Relaxed structures from a DFT study of Cl on O's site in amorphous In-Zn oxide (In:Zn = 2:1)

They can include metastable forms and reference structures, such as a clean host or a free molecule. Learned potentials proposed many of the starting structures, and made any amorphous part.

A periodic cell (ClIn48O95Zn24, charge +1), relaxed in r2SCAN:
168
Lattice="13.0123 0 0 0 13.0123 0 0 0 13.0123" pbc="T T T"
O 3.69 1.364 0.511
O 10.778 6.494 0.657
In 2.725 12.338 0.676
In 4.198 9.393 0.848
In 9.275 2.868 0.893
O 7.794 11.142 0.94
Zn 7.699 0.181 0.986
Zn 5.779 4.937 0.99
O 2.73 7.947 0.951
O 0.915 5.611 1.052
O 7.226 6.297 1.103
Zn 9.731 10.918 1.162
Zn 1.22 9.292 1.431
O 0.282 12.133 1.379
In 12.188 1.02 1.544
O 0.955 2.319 1.47
In 7.475 8.879 1.602
O 11.234 2.924 1.669
O 3.994 5.543 1.699
O 2.768 10.575 1.881
O 10.471 12.641 2.124
In 12.989 4.112 2.188
O 8.296 1.466 2.288
O 10.875 9.772 2.268
O 5.623 3.293 2.42
In 11.202 7.488 2.389
In 4.286 1.676 2.46
O 8.703 4.065 2.562
In 2.229 6.714 2.631
O 0.372 7.934 2.567
O 5.42 9.041 2.572
O 2.747 0.196 2.73
O 8.96 7.845 2.817
Cl 5.916 12.871 2.824
In 12.079 11.45 2.967
In 8.067 5.974 3.067
Zn 7.314 2.765 3.317
O 11.524 5.393 3.333
Zn 5.899 10.723 3.446
Zn 10.487 3.739 3.457
Zn 9.432 0.553 3.61
O 12.59 0.578 3.722
In 4.494 4.594 3.674
O 7.72 10.168 3.665
In 1.496 1.514 3.918
O 6.195 5.844 3.933
In 2.678 11.458 3.879
O 0.793 10.551 3.972
O 0.397 3.285 4.053
O 2.562 5.31 4.102
In 9.745 9.495 4.104
O 3.562 2.492 4.246
Zn 4.504 8.611 4.285
O 2.665 7.954 4.384
O 11.262 8.051 4.475
O 10.148 2.226 4.62
In 0.474 8.369 4.627
O 4.381 10.613 4.737
O 11.18 11.05 4.834
O 8.869 5.654 5.045
O 8.554 12.62 5.147
O 7.022 2.608 5.2
Zn 0.944 4.644 5.208
Zn 11.837 1.547 5.38
O 1.8 12.928 5.399
In 11.009 6.223 5.503
Zn 7.524 10.872 5.486
O 0.157 6.481 5.677
In 0.084 11.496 5.795
O 4.757 4.631 5.943
In 3.311 6.387 5.926
O 5.124 7.578 5.864
O 5.418 0.194 6.002
In 4.878 2.357 5.968
In 8.954 3.657 5.987
In 6.641 5.919 5.974
O 9.084 9.825 6.061
O 10.927 4.353 6.394
O 0.526 9.41 6.393
In 7.409 0.813 6.531
In 10.011 11.791 6.535
Zn 4.824 11.516 6.552
O 0.195 2.282 6.671
O 11.765 12.954 6.749
O 1.991 4.965 6.778
O 6.582 10.509 7.138
In 1.518 0.739 7.4
O 8.815 2.172 7.399
O 7.614 4.717 7.371
O 10.835 7.418 7.447
O 3.215 2.012 7.527
Zn 0.895 6.527 7.542
O 7.445 7.459 7.494
O 2.681 7.538 7.643
In 5.583 8.692 7.593
Zn 12.069 8.951 7.557
In 9.18 8.644 7.707
O 1.048 11.576 7.705
O 5.933 2.045 7.785
O 4.037 10.244 7.797
In 12.075 3.543 7.856
Zn 2.955 3.852 7.907
In 2.018 9.609 7.909
O 8.544 12.548 7.939
O 10.998 10.477 7.979
Zn 7.236 3.173 8.562
O 13.004 5.207 8.724
O 0.267 8.077 8.848
In 12.175 11.991 8.799
In 4.567 1.073 9.017
Zn 9.492 1.336 8.955
In 7.784 6.024 9.092
In 7.447 11.177 9.096
O 0.44 0.717 9.231
O 5.252 7.48 9.211
O 3.14 12.568 9.268
O 10.999 2.886 9.535
O 3.078 4.961 9.457
O 9.785 5.602 9.492
In 11.547 6.689 9.488
O 8.679 9.471 9.504
In 3.244 7.158 9.717
O 5.854 12.54 9.659
O 10.739 0.159 9.881
O 6.543 4.519 9.927
O 2.616 9.318 9.999
In 4.144 10.901 10.016
O 7.989 2.088 10.106
O 5.983 9.976 10.395
Zn 1.619 12.594 10.356
O 0.19 11.115 10.451
In 1.12 4.811 10.561
In 12.221 1.615 10.655
O 4.335 2.253 10.681
Zn 10.42 4.303 10.779
In 0.572 8.884 10.845
Zn 7.112 0.59 10.851
In 4.635 4.356 10.868
O 11.457 8.276 10.863
O 7.84 6.972 10.982
In 6.052 7.935 11.144
O 8.131 11.799 11.058
O 0.694 2.885 11.165
O 12.104 5.327 11.206
O 1.621 6.845 11.182
In 9.747 9.349 11.29
Zn 7.553 3.555 11.373
O 4.491 6.509 11.57
In 9.855 12.811 11.747
O 2.789 4.22 12.099
O 1.575 0.142 12.179
O 9.137 4.306 12.288
In 6.413 11.115 12.263
O 11.766 0.602 12.445
Zn 5.202 1.81 12.377
O 10.634 10.97 12.372
O 4.136 11.09 12.441
O 5.951 3.653 12.535
In 12.725 11.573 12.467
O 6.263 0.224 12.607
In 2.01 2.311 12.638
O 8.815 1.282 12.669
O 0.55 9.677 12.749
In 8.857 6.461 12.768
In 2.878 6.124 12.903
Zn 12.428 6.085 12.88
O 8.877 8.606 13.006
O 6.048 9.041 12.962

A periodic cell (ClIn48O95Zn24, charge +1), relaxed in HSE06:
168
Lattice="13.0123 0 0 0 13.0123 0 0 0 13.0123" pbc="T T T"
O 3.687 1.389 0.521
O 10.768 6.529 0.661
In 2.791 12.341 0.657
In 9.272 2.863 0.893
In 4.202 9.39 0.865
O 7.778 11.12 0.944
Zn 7.701 0.187 0.966
Zn 5.773 4.947 0.991
O 2.74 7.94 0.955
O 0.909 5.6 1.073
O 7.233 6.307 1.114
Zn 9.728 10.934 1.169
Zn 1.222 9.286 1.413
O 0.221 12.117 1.387
In 12.166 1.007 1.532
O 0.923 2.313 1.459
In 7.471 8.853 1.573
O 11.224 2.914 1.665
O 3.987 5.55 1.701
O 2.758 10.583 1.867
O 10.455 12.646 2.138
In 12.976 4.097 2.191
O 8.28 1.474 2.283
O 10.854 9.776 2.289
O 5.604 3.296 2.429
In 11.195 7.494 2.398
In 4.283 1.679 2.468
O 8.688 4.077 2.539
In 2.221 6.713 2.627
O 0.37 7.939 2.574
O 5.431 9.039 2.569
O 2.744 0.197 2.716
O 8.937 7.85 2.815
Cl 5.9 12.874 2.794
In 12.054 11.458 2.986
In 8.064 5.978 3.077
Zn 7.304 2.777 3.315
O 11.532 5.387 3.324
Zn 10.46 3.755 3.441
Zn 5.916 10.724 3.427
Zn 9.415 0.572 3.615
O 12.574 0.595 3.706
In 4.494 4.593 3.68
O 7.722 10.175 3.706
In 1.482 1.499 3.891
In 2.659 11.461 3.854
O 0.441 3.286 4.037
O 6.208 5.814 3.952
O 0.787 10.563 3.982
O 2.584 5.328 4.101
In 9.734 9.491 4.112
O 3.573 2.478 4.25
Zn 4.489 8.626 4.287
O 2.655 7.949 4.379
O 11.248 8.039 4.469
O 10.139 2.254 4.628
In 0.469 8.369 4.627
O 4.366 10.628 4.705
O 11.187 11.038 4.847
O 8.886 5.633 5.032
O 7.023 2.603 5.204
Zn 0.96 4.653 5.198
O 8.579 12.628 5.17
Zn 11.83 1.549 5.375
O 1.776 12.945 5.383
In 11.007 6.221 5.504
Zn 7.555 10.88 5.518
O 0.148 6.484 5.672
In 0.089 11.486 5.803
O 4.749 4.622 5.944
In 3.306 6.392 5.922
O 5.118 7.565 5.865
O 5.451 0.182 5.997
In 4.887 2.33 5.957
In 8.956 3.655 5.997
In 6.618 5.888 5.985
O 9.112 9.815 6.081
O 10.908 4.376 6.425
O 0.53 9.404 6.393
In 7.421 0.81 6.538
Zn 4.842 11.496 6.523
In 10.033 11.79 6.548
O 0.159 2.308 6.691
O 11.787 12.951 6.737
O 1.999 4.973 6.773
O 6.59 10.475 7.154
In 1.479 0.768 7.37
O 8.803 2.173 7.403
O 7.617 4.717 7.369
O 3.201 1.992 7.53
Zn 0.893 6.524 7.539
O 7.431 7.436 7.52
O 10.824 7.428 7.457
O 2.676 7.534 7.643
In 5.579 8.676 7.584
Zn 12.061 8.957 7.562
In 9.155 8.62 7.707
O 1.069 11.584 7.695
O 5.912 2.035 7.775
O 4.036 10.231 7.774
In 12.06 3.573 7.871
Zn 2.966 3.851 7.894
In 2.021 9.604 7.9
O 8.548 12.531 7.928
O 11.036 10.509 7.979
Zn 7.209 3.163 8.559
O 13.006 5.212 8.739
In 12.202 12.001 8.8
O 0.265 8.081 8.852
In 4.56 1.058 9.013
Zn 9.495 1.366 8.968
In 7.803 6.001 9.101
In 7.468 11.171 9.097
O 0.46 0.714 9.229
O 5.214 7.536 9.23
O 3.175 12.544 9.335
O 3.074 4.953 9.461
O 9.799 5.625 9.515
In 11.56 6.699 9.496
O 8.712 9.477 9.501
O 11.02 2.895 9.552
O 5.876 12.534 9.606
In 3.23 7.152 9.715
O 10.754 0.173 9.868
O 6.534 4.522 9.913
O 2.613 9.324 9.98
In 4.176 10.869 9.964
O 7.984 2.093 10.114
O 5.995 9.985 10.418
Zn 1.626 12.591 10.373
O 0.187 11.128 10.463
In 12.239 1.611 10.645
In 1.127 4.809 10.572
O 4.384 2.26 10.656
Zn 7.105 0.572 10.821
Zn 10.441 4.32 10.797
In 0.576 8.896 10.832
In 4.631 4.355 10.865
O 11.466 8.288 10.852
O 7.806 6.938 10.988
In 6.044 7.929 11.148
O 8.136 11.803 11.056
O 0.703 2.881 11.161
O 12.125 5.34 11.218
O 1.634 6.842 11.18
In 9.766 9.351 11.293
Zn 7.545 3.568 11.368
O 4.487 6.496 11.564
In 9.868 12.812 11.721
O 2.782 4.214 12.106
O 1.597 0.134 12.208
O 9.135 4.306 12.296
In 6.417 11.114 12.27
O 11.78 0.595 12.423
Zn 5.195 1.821 12.378
O 10.626 10.977 12.37
O 5.944 3.67 12.53
O 4.175 11.088 12.493
In 12.723 11.563 12.476
O 6.268 0.231 12.584
O 8.857 1.265 12.682
In 1.99 2.311 12.657
O 0.536 9.664 12.733
In 8.846 6.458 12.77
In 2.887 6.119 12.902
Zn 12.421 6.098 12.899
O 8.859 8.594 12.971
O 6.035 9.023 12.959

A periodic cell (ClIn48O95Zn24, charge -1), relaxed in r2SCAN:
168
Lattice="13.0123 0 0 0 13.0123 0 0 0 13.0123" pbc="T T T"
O 8.928 8.508 0.038
O 6.115 9.096 0.059
O 8.105 11.646 0.454
O 3.628 1.378 0.554
O 10.796 6.382 0.694
Zn 7.611 0.469 0.82
In 2.652 12.328 0.763
In 9.312 2.926 0.916
Zn 5.757 4.975 0.963
O 0.891 5.786 0.986
O 2.841 7.997 1.001
In 4.295 9.504 1.069
O 7.222 6.303 1.212
O 0.888 2.397 1.292
Zn 9.632 10.879 1.332
Zn 1.255 9.301 1.431
O 0.332 12.186 1.37
In 12.205 1.062 1.554
In 7.492 8.554 1.608
O 11.246 2.971 1.682
O 4.003 5.531 1.702
In 13.002 4.206 2.036
O 2.711 10.56 1.995
O 10.524 12.659 2.092
O 11.005 9.699 2.213
O 8.258 1.503 2.258
O 5.608 3.172 2.376
In 11.238 7.413 2.417
In 4.297 1.542 2.519
Cl 5.762 12.534 2.456
O 8.726 4.057 2.59
O 0.428 7.952 2.6
In 2.302 6.821 2.677
O 5.575 9.051 2.714
O 2.68 0.208 2.814
O 8.237 10.219 2.792
O 9.026 7.658 2.914
In 12.103 11.437 2.92
In 8.048 5.88 3.22
Zn 7.303 2.775 3.341
O 11.58 5.409 3.361
Zn 9.436 0.543 3.51
Zn 10.554 3.774 3.473
Zn 6.584 10.682 3.535
In 4.432 4.495 3.576
O 12.554 0.63 3.708
O 0.498 3.388 3.91
In 1.453 1.546 3.978
In 9.777 9.465 4.043
O 0.744 10.599 3.999
In 2.743 11.376 4.009
O 2.617 5.375 4.119
O 6.188 5.516 4.08
O 3.578 2.542 4.24
O 2.763 8.064 4.429
Zn 4.678 8.699 4.408
O 11.279 8.043 4.504
O 10.162 2.255 4.582
In 0.456 8.438 4.634
O 11.163 11.03 4.783
O 8.521 12.614 4.936
O 7.017 2.632 5.226
Zn 0.897 4.7 5.173
O 8.871 5.541 5.15
O 5.77 10.252 5.203
Zn 11.775 1.504 5.413
O 1.648 0.081 5.501
In 10.96 6.255 5.579
O 0.141 6.527 5.684
O 5.338 0.202 5.789
In 0.051 11.558 5.788
In 3.266 6.412 5.908
O 5.136 7.371 5.85
O 8.929 9.718 5.907
In 4.83 2.292 5.981
Zn 4.431 11.532 5.978
In 9.05 3.507 6.059
In 6.626 5.638 6.13
Zn 7.304 10.8 6.183
O 4.695 4.515 6.327
In 9.922 11.781 6.347
In 7.366 0.751 6.367
O 0.44 9.422 6.42
O 10.958 4.374 6.465
O 0.15 2.307 6.656
O 11.655 12.954 6.715
O 1.94 5.001 6.765
O 9.007 1.8 7.252
In 1.487 0.806 7.464
O 7.777 4.494 7.489
Zn 0.876 6.587 7.536
O 7.378 7.136 7.541
O 10.702 7.455 7.493
In 5.436 8.506 7.542
Zn 11.929 8.995 7.536
O 8.131 12.099 7.521
O 3.2 2.079 7.561
O 2.664 7.606 7.64
O 4.095 10.273 7.587
In 8.928 8.612 7.7
O 0.96 11.585 7.716
O 5.943 1.861 7.751
Zn 3.212 4.028 7.778
In 2.016 9.701 7.806
O 7.008 9.731 7.792
In 12.16 3.582 7.891
O 10.856 10.537 7.886
Zn 7.025 3.126 8.582
O 0.003 5.275 8.739
In 12.018 12.019 8.77
O 0.135 8.126 8.868
In 4.478 1.091 9.034
Zn 9.556 1.555 9.032
O 0.332 0.669 9.226
In 7.813 5.93 9.204
O 3.058 12.575 9.184
O 5.171 7.571 9.325
In 7.553 11.006 9.273
O 3.077 5.033 9.44
In 11.576 6.721 9.519
O 5.783 12.502 9.532
O 11.011 2.938 9.554
O 9.807 5.7 9.702
In 3.195 7.209 9.739
O 8.934 9.319 9.698
In 4.262 10.928 9.691
O 10.624 0.188 9.943
O 6.448 4.485 9.916
O 2.626 9.427 9.885
O 7.947 2.157 10.024
Zn 1.549 12.488 10.298
O 0.062 11.091 10.414
In 1.146 4.796 10.558
O 5.948 10.04 10.572
Zn 7.03 0.626 10.652
In 12.175 1.589 10.689
O 4.242 2.305 10.682
In 0.648 8.965 10.82
Zn 10.49 4.318 10.877
In 4.581 4.424 10.889
O 8.102 12.004 10.913
O 0.777 2.799 10.964
O 7.665 6.816 11.115
O 12.18 5.243 11.247
O 1.607 6.914 11.171
In 6.01 7.988 11.247
O 11.69 8.034 11.245
Zn 7.532 3.507 11.4
In 9.982 9.245 11.454
O 4.461 6.53 11.649
In 9.756 12.755 11.921
O 1.588 0.075 12.122
O 2.726 4.259 12.098
O 9.106 4.318 12.29
In 6.362 11.245 12.336
O 6.226 0.398 12.429
Zn 5.093 1.903 12.408
O 10.701 10.944 12.417
O 11.73 0.603 12.473
O 8.86 1.499 12.541
In 2.01 2.265 12.53
O 5.92 3.71 12.528
In 12.735 11.608 12.47
Zn 12.394 6.478 12.675
O 0.723 9.778 12.719
In 8.868 6.393 12.797
O 4.221 11.183 12.76
In 2.815 6.173 12.931

A periodic cell (ClIn48O95Zn24, charge -1), relaxed in HSE06:
168
Lattice="13.0123 0 0 0 13.0123 0 0 0 13.0123" pbc="T T T"
O 8.9 8.506 0.017
O 6.081 9.056 0.067
O 8.026 11.575 0.497
O 3.619 1.403 0.551
O 10.782 6.43 0.681
Zn 7.645 0.428 0.807
In 2.66 12.331 0.768
In 9.303 2.916 0.911
Zn 5.747 4.968 0.969
O 0.897 5.762 0.996
O 2.838 7.981 1.005
In 4.282 9.491 1.088
O 7.218 6.307 1.216
O 0.857 2.387 1.293
Zn 9.615 10.89 1.337
Zn 1.244 9.281 1.413
O 0.293 12.174 1.369
In 12.178 1.048 1.536
In 7.491 8.565 1.599
O 11.233 2.96 1.667
O 3.99 5.528 1.71
In 12.992 4.192 2.044
O 2.681 10.556 1.982
O 10.51 12.653 2.097
O 8.257 1.507 2.245
O 10.992 9.698 2.229
O 5.596 3.191 2.377
In 11.223 7.403 2.427
In 4.287 1.561 2.507
Cl 5.771 12.592 2.507
O 8.708 4.066 2.567
O 0.426 7.941 2.61
In 2.297 6.815 2.677
O 5.562 9.059 2.715
O 2.676 0.214 2.795
O 8.232 10.192 2.818
O 9.016 7.649 2.909
In 12.082 11.438 2.927
In 8.038 5.881 3.221
Zn 7.293 2.772 3.328
O 11.593 5.396 3.328
Zn 9.427 0.56 3.516
Zn 10.524 3.787 3.452
Zn 6.563 10.683 3.515
In 4.435 4.499 3.591
O 12.533 0.647 3.681
In 1.435 1.53 3.935
O 0.543 3.389 3.898
O 0.726 10.606 4.003
In 2.725 11.365 3.983
O 2.638 5.392 4.123
O 6.19 5.519 4.096
In 9.775 9.458 4.051
O 3.603 2.536 4.235
O 2.758 8.06 4.425
Zn 4.681 8.706 4.424
O 11.268 8.026 4.5
O 10.159 2.282 4.592
In 0.444 8.434 4.634
O 11.166 11.02 4.79
O 8.551 12.627 4.965
O 8.888 5.53 5.129
O 7.022 2.614 5.219
Zn 0.91 4.706 5.168
O 5.803 10.243 5.209
Zn 11.775 1.51 5.406
O 1.6 0.117 5.487
In 10.945 6.264 5.598
O 0.124 6.525 5.683
O 5.363 0.194 5.824
In 0.057 11.552 5.791
In 3.25 6.435 5.908
O 5.124 7.365 5.875
O 8.952 9.707 5.926
Zn 4.44 11.523 5.931
In 4.845 2.274 5.973
In 9.037 3.513 6.055
In 6.6 5.629 6.14
Zn 7.327 10.79 6.201
O 4.698 4.497 6.317
In 7.379 0.748 6.381
O 0.454 9.414 6.418
In 9.942 11.774 6.355
O 10.926 4.398 6.49
O 0.108 2.344 6.681
O 11.673 12.951 6.701
O 1.952 5.015 6.76
O 8.977 1.835 7.276
In 1.455 0.852 7.427
O 7.763 4.504 7.476
Zn 0.868 6.582 7.536
O 10.689 7.466 7.497
In 5.458 8.502 7.55
Zn 11.932 8.995 7.538
O 8.157 12.094 7.528
O 3.197 2.058 7.556
O 7.374 7.132 7.555
O 2.647 7.604 7.644
O 4.103 10.248 7.57
O 5.938 1.872 7.749
In 8.92 8.609 7.713
O 0.991 11.591 7.696
Zn 3.219 4.022 7.761
In 2.031 9.703 7.796
O 7.015 9.731 7.82
In 12.123 3.614 7.904
O 10.904 10.564 7.88
Zn 7.034 3.122 8.584
O 0.001 5.274 8.751
In 12.062 12.024 8.759
O 0.12 8.116 8.875
In 4.49 1.065 9.013
Zn 9.56 1.583 9.047
O 0.374 0.667 9.218
In 7.829 5.923 9.202
O 3.11 12.538 9.241
O 5.142 7.625 9.343
In 7.577 11.018 9.286
O 3.076 5.029 9.438
In 11.579 6.726 9.532
O 5.821 12.491 9.504
O 11.029 2.941 9.577
In 4.305 10.899 9.641
O 9.817 5.7 9.692
In 3.184 7.206 9.734
O 8.97 9.349 9.69
O 10.661 0.2 9.91
O 6.45 4.505 9.905
O 2.616 9.425 9.865
O 7.948 2.166 10.046
Zn 1.576 12.482 10.309
O 0.071 11.102 10.419
O 4.308 2.307 10.634
In 1.153 4.796 10.56
O 5.95 10.049 10.598
Zn 7.039 0.615 10.66
In 12.209 1.582 10.667
In 0.645 8.965 10.804
Zn 10.496 4.334 10.89
In 4.578 4.418 10.877
O 8.129 12.006 10.928
O 0.779 2.806 10.982
O 7.665 6.824 11.103
O 12.192 5.254 11.247
O 1.616 6.907 11.168
O 11.679 8.051 11.226
In 6.001 7.977 11.257
Zn 7.512 3.543 11.39
In 9.979 9.248 11.462
O 4.455 6.514 11.64
In 9.804 12.766 11.861
O 1.602 0.072 12.143
O 2.726 4.248 12.093
O 9.098 4.32 12.299
O 6.229 0.397 12.43
O 11.76 0.595 12.442
Zn 5.083 1.895 12.387
O 10.689 10.955 12.413
In 6.335 11.241 12.351
O 5.904 3.717 12.517
In 12.736 11.593 12.471
O 8.908 1.456 12.564
In 1.985 2.271 12.558
Zn 12.395 6.465 12.69
O 0.694 9.755 12.704
In 8.848 6.397 12.805
O 4.24 11.19 12.837
In 2.822 6.158 12.93
